Relaxed crystal structures

Ca3SnTe4 (Pm-3m), relaxed in r2SCAN:
{"group": "Pm-3m", "cell": {"a": 6.371}, "sites": [["Sn", "1a", 0, 0, 0], ["Ca", "3c", 0, 0.5, 0.5], ["Te", "3d", 0.5, 0, 0], ["Te", "1b", 0.5, 0.5, 0.5]]}

Ca3Sn2Te4 (R-3m), relaxed in r2SCAN:
{"group": "R-3m", "cell": {"a": 4.663, "c": 50.427}, "sites": [["Ca", "3a", 0, 0, 0], ["Ca", "6c", 0, 0, 0.4048], ["Te", "6c", 0, 0, 0.2978], ["Te", "6c", 0, 0, 0.1035], ["Sn", "6c", 0, 0, 0.1581]]}

Ca8Sn2Te9 (R-3m), relaxed in r2SCAN:
{"group": "R-3m", "cell": {"a": 4.586, "c": 105.451}, "sites": [["Ca", "6c", 0, 0, 0.3506], ["Ca", "6c", 0, 0, 0.0517], ["Ca", "6c", 0, 0, 0.2472], ["Ca", "6c", 0, 0, 0.4541], ["Te", "3a", 0, 0, 0], ["Te", "6c", 0, 0, 0.2989], ["Te", "6c", 0, 0, 0.4023], ["Te", "6c", 0, 0, 0.1034], ["Te", "6c", 0, 0, 0.1969], ["Sn", "6c", 0, 0, 0.1709]]}

Ca8Sn2Te9 (R-3m), relaxed in r2SCANh:
{"group": "R-3m", "cell": {"a": 4.581, "c": 105.436}, "sites": [["Ca", "6c", 0, 0, 0.3506], ["Ca", "6c", 0, 0, 0.0518], ["Ca", "6c", 0, 0, 0.2471], ["Ca", "6c", 0, 0, 0.4542], ["Te", "3a", 0, 0, 0], ["Te", "6c", 0, 0, 0.2988], ["Te", "6c", 0, 0, 0.4023], ["Te", "6c", 0, 0, 0.1035], ["Te", "6c", 0, 0, 0.1968], ["Sn", "6c", 0, 0, 0.1709]]}

Ca3SnTe5 (I-4m2), relaxed in r2SCAN:
{"group": "I-4m2", "cell": {"a": 4.425, "c": 32.911}, "sites": [["Ca", "2a", 0, 0, 0], ["Ca", "4e", 0, 0, 0.4051], ["Te", "2b", 0, 0, 0.5], ["Te", "4e", 0, 0, 0.0996], ["Te", "4e", 0, 0, 0.3023], ["Sn", "2c", 0, 0.5, 0.25]]}

Ca4SnTe5 (P21/m), relaxed in r2SCAN:
{"group": "P2_1/m", "cell": {"a": 7.937, "b": 4.641, "c": 19.269, "beta": 97.96}, "sites": [["Ca", "2e", 0.6141, 0.25, 0.0959], ["Ca", "2e", 0.1175, 0.75, 0.0938], ["Ca", "2e", 0.3404, 0.25, 0.2855], ["Ca", "2e", 0.8561, 0.75, 0.2842], ["Te", "2e", 0.2518, 0.25, -0.0008], ["Te", "2e", 0.9827, 0.25, 0.1872], ["Te", "2e", 0.4804, 0.75, 0.192], ["Te", "2e", 0.2263, 0.75, 0.3759], ["Te", "2e", 0.7083, 0.25, 0.3692], ["Sn", "2e", 0.0989, 0.75, 0.5013]]}

Ca8Sn2Te9 (P-3m1), relaxed in r2SCAN:
{"group": "P-3m1", "cell": {"a": 4.585, "c": 35.164}, "sites": [["Ca", "2d", "1/3", "2/3", 0.0516], ["Ca", "2c", 0, 0, 0.155], ["Ca", "2d", "1/3", "2/3", 0.7417], ["Ca", "2d", "1/3", "2/3", 0.362], ["Te", "1a", 0, 0, 0], ["Te", "2d", "1/3", "2/3", 0.8967], ["Te", "2d", "1/3", "2/3", 0.2067], ["Te", "2c", 0, 0, 0.31], ["Te", "2d", "1/3", "2/3", 0.591], ["Sn", "2d", "1/3", "2/3", 0.5128]]}

Ca8Sn2Te9 (R-3m), relaxed in r2SCAN:
{"group": "R-3m", "cell": {"a": 4.55, "c": 103.332}, "sites": [["Ca", "6c", 0, 0, 0.3156], ["Ca", "6c", 0, 0, 0.0531], ["Ca", "6c", 0, 0, 0.4219], ["Ca", "6c", 0, 0, 0.2095], ["Te", "3a", 0, 0, 0], ["Te", "6c", 0, 0, 0.3687], ["Te", "6c", 0, 0, 0.2625], ["Te", "6c", 0, 0, 0.1062], ["Te", "6c", 0, 0, 0.4749], ["Sn", "6c", 0, 0, 0.1614]]}
